Relaxed point defects in LaAg3Sb2S6 (R3)

Each is one defect in a periodic cell, named by the atoms that it adds and removes. Nearby atoms may have rearranged, and its site needn't be the most stable one. Unless it was free, the lattice is the bulk crystal's, which may come from another functional.

Pd in place of one Ag atom (Ag11La4PdS24Sb8, charge +1), relaxed in r2SCAN+rVV10:
48
Lattice="-7.2575 -4.1901 7.1442 0 8.3803 7.1442 -7.2575 4.1901 -7.1442" pbc="T T T"
La -7.244 4.2 -7.03
Ag -8.848 5.307 -3.659
Ag -7.345 2.628 -3.44
Pd -5.972 5.4 -3.184
S -7.703 6.036 -1.712
S -5.197 4.012 -1.522
S -8.481 2.379 -1.312
Sb -7.222 4.084 0.076
Sb -3.623 2.136 0.152
Sb -7.199 8.406 0.311
Sb -10.908 2.1 0.368
S -5.826 2.016 1.447
S -2.625 4.067 1.41
S -9.434 8.106 1.441
S -9.654 0.256 1.531
S -2.578 0.314 1.507
S -9.904 4.124 1.473
S -5.926 6.543 1.483
S -6.302 10.323 1.664
S -13.108 1.98 1.75
Ag -5.709 0.878 3.546
Ag -11.045 4.495 3.515
Ag -3.629 4.493 3.498
Ag -9.317 7.051 3.543
Ag -7.378 -1.811 3.616
Ag -8.754 0.945 3.589
Ag -1.949 7.124 3.596
Ag -12.396 7.255 3.569
Ag -5.045 7.259 3.555
S -4.649 4.452 5.628
S -5.092 -0.054 5.66
S -8.243 1.849 5.704
S -11.988 4.469 5.685
S -8.79 6.277 5.714
S -4.679 8.135 5.731
S -8.299 -1.87 5.809
S -1.451 6.351 5.778
S -12.012 8.128 5.76
La -3.548 2.089 6.836
La -10.89 2.073 6.869
La -7.281 8.359 7.022
Sb -7.192 0.02 7.117
Sb -10.909 6.283 7.075
Sb -3.614 6.266 7.065
Sb -7.236 4.201 7.374
S -5.836 2.4 8.539
S -9.416 3.903 8.601
S -6.33 6.183 8.677

Pd in place of one Ag atom (Ag11La4PdS24Sb8, charge +3), loosely relaxed in r2SCAN+rVV10:
48
Lattice="-7.2575 -4.1901 7.1442 0 8.3803 7.1442 -7.2575 4.1901 -7.1442" pbc="T T T"
S -6.094 3.065 -4.995
Ag -8.262 3.475 -3.677
Pd -6.458 5.713 -2.874
S -5.282 4.161 -1.554
S -8.543 2.406 -1.422
S -8.068 6.43 -1.366
Sb -3.539 2.132 0.062
Sb -10.562 2.041 0.187
Sb -7.078 3.918 0.195
Sb -7.273 8.159 0.377
S -5.841 1.858 1.234
S -9.341 0.2 1.335
S -2.376 0.449 1.545
S -2.601 4.029 1.534
S -9.891 4.01 1.571
S -6.002 6.305 1.584
S -9.478 8.12 1.564
S -12.8 0.876 2.283
Ag -7.343 -1.82 3.418
Ag -1.767 2.235 3.359
Ag -8.761 0.848 3.543
Ag -5.77 0.98 3.466
Ag -9.46 6.74 3.488
Ag -4.881 7.167 3.508
Ag -11.15 4.193 3.572
Ag -3.69 4.431 3.594
Ag -1.841 6.919 3.592
Ag -12.477 7.095 3.589
S -5.04 0.006 5.526
S -8.278 -1.876 5.607
S -8.274 1.7 5.715
S -12.091 4.341 5.746
S -4.674 4.468 5.741
S -8.866 6.03 5.676
S -11.917 8.079 5.679
S -4.452 8.138 5.66
S -1.375 6.103 5.792
La -7.198 8.209 6.605
Sb -7.082 -0.075 6.968
La -10.867 2.065 7.036
La -3.614 2.067 7.016
Sb -10.934 6.228 7.047
Sb -3.568 6.255 7.123
Sb -7.261 4.119 7.371
S -6.291 6.2 8.475
S -5.985 2.265 8.598
S -9.409 3.922 8.705
La -7.29 4.159 14.059

Pd in place of one Ag atom (Ag11La4PdS24Sb8, charge -1), relaxed in r2SCAN+rVV10:
48
Lattice="-7.2575 -4.1901 7.1442 0 8.3803 7.1442 -7.2575 4.1901 -7.1442" pbc="T T T"
La -7.226 4.202 -6.817
Ag -8.181 5.333 -3.672
Ag -6.862 2.681 -3.43
S -5.194 4.11 -1.561
S -8.362 2.355 -1.518
S -8.421 6.059 -1.341
Sb -7.298 4.171 -0.102
La -10.907 6.31 0.056
Sb -10.906 2.141 0.184
Sb -7.304 8.326 0.241
Sb -3.638 2.085 0.315
S -9.707 0.24 1.397
S -2.777 4.173 1.426
S -6.013 6.508 1.421
S -5.891 1.907 1.478
S -9.854 4.04 1.532
S -13.002 2.116 1.604
S -9.471 8.295 1.58
S -6.19 10.212 1.574
S -2.452 0.38 1.744
Ag -8.97 0.899 3.53
Ag -11.126 4.341 3.507
Ag -9.399 6.996 3.545
Ag -5.119 7.277 3.474
Ag -7.405 -1.854 3.624
Ag -5.813 0.793 3.566
Pd -12.661 1.013 3.574
Ag -3.7 4.541 3.561
Ag -2.014 7.169 3.59
Ag -12.487 7.213 3.679
S -8.344 1.8 5.617
S -4.72 8.143 5.644
S -5.153 0.082 5.743
S -12.092 4.507 5.66
S -4.615 4.464 5.741
S -8.81 6.236 5.701
S -8.259 -1.954 5.828
S -1.461 6.467 5.794
S -12.067 8.142 5.829
La -10.99 2.07 6.735
La -7.312 8.387 6.935
Sb -7.29 -0.004 7.082
Sb -10.953 6.275 7.12
Sb -3.62 6.357 7.053
Sb -7.322 4.187 7.412
S -9.532 3.907 8.573
S -6.1 2.377 8.729
S -6.418 6.174 8.655

Pd in place of one Ag atom (Ag11La4PdS24Sb8, atomic moments summing to 0.8 μB), loosely relaxed in r2SCAN+rVV10:
48
Lattice="-7.2575 -4.1901 7.1442 0 8.3803 7.1442 -7.2575 4.1901 -7.1442" pbc="T T T"
La -7.224 4.203 -6.871
Ag -9.079 5.196 -3.562
Ag -7.106 2.804 -3.422
Pd -6.291 5.691 -3.156
S -5.245 4.182 -1.611
S -8.126 6.05 -1.549
S -8.397 2.348 -1.385
Sb -7.23 4.093 0.02
Sb -3.626 2.112 0.1
Sb -10.869 2.1 0.326
Sb -7.214 8.41 0.298
S -5.811 1.999 1.416
S -2.61 4.036 1.386
S -5.948 6.513 1.441
S -9.644 0.245 1.522
S -2.617 0.269 1.496
S -9.878 4.131 1.456
S -9.44 8.179 1.458
S -6.233 10.277 1.67
S -13 1.979 1.775
Ag -5.641 0.878 3.515
Ag -3.614 4.449 3.477
Ag -10.987 4.518 3.512
Ag -9.322 7.105 3.548
Ag -5.055 7.19 3.52
Ag -7.264 -1.852 3.635
Ag -8.7 0.892 3.573
Ag -1.943 7.114 3.61
Ag -12.425 7.272 3.602
S -5.058 -0.029 5.642
S -4.641 4.437 5.6
S -8.23 1.795 5.702
S -11.957 4.442 5.672
S -8.794 6.282 5.695
S -4.709 8.101 5.682
S -8.194 -1.93 5.818
S -1.428 6.409 5.813
S -12.06 8.099 5.807
La -10.882 2.041 6.866
La -3.522 2.106 6.854
Sb -3.619 6.269 7.045
La -7.281 8.362 7.007
Sb -7.146 -0.025 7.1
Sb -10.908 6.261 7.083
Sb -7.227 4.164 7.395
S -5.853 2.4 8.582
S -9.408 3.884 8.61
S -6.316 6.17 8.652

Pd in place of one Ag atom (Ag11La4PdS24Sb8, charge +2, atomic moments summing to 0.8 μB), loosely relaxed in r2SCAN+rVV10:
48
Lattice="-7.2575 -4.1901 7.1442 0 8.3803 7.1442 -7.2575 4.1901 -7.1442" pbc="T T T"
S -5.949 3.151 -5.027
Ag -8.117 3.497 -3.677
Pd -6.422 5.801 -2.909
S -5.244 4.157 -1.495
S -8.531 2.434 -1.432
S -8.065 6.415 -1.332
Sb -3.559 2.056 0.074
Sb -10.632 2.017 0.197
Sb -7.095 3.954 0.156
Sb -7.284 8.14 0.363
S -5.852 1.862 1.243
S -9.392 0.198 1.352
S -9.976 4.02 1.546
S -2.576 3.976 1.527
S -2.432 0.319 1.569
S -6.003 6.317 1.598
S -9.489 8.148 1.561
S -12.887 1.032 2.125
Ag -1.62 2.245 3.24
Ag -5.715 0.948 3.449
Ag -7.279 -1.833 3.477
Ag -8.741 0.852 3.545
Ag -9.466 6.76 3.479
Ag -4.916 7.113 3.547
Ag -11.171 4.188 3.581
Ag -3.634 4.371 3.611
Ag -1.859 6.951 3.615
Ag -12.481 7.113 3.588
S -5.035 0.006 5.531
S -8.229 -1.898 5.655
S -8.284 1.708 5.73
S -4.718 4.444 5.709
S -8.86 6.067 5.667
S -11.975 8.055 5.703
S -4.498 8.116 5.671
S -12.062 4.307 5.774
S -1.415 6.081 5.79
La -7.242 8.267 6.608
Sb -7.084 -0.067 6.972
La -3.58 2.088 6.963
La -0.072 8.309 6.989
La -10.871 2.011 7.055
Sb -10.935 6.228 7.058
Sb -3.604 6.234 7.127
Sb -7.274 4.127 7.375
S -6.336 6.221 8.477
S -5.956 2.31 8.578
S -9.42 3.917 8.714
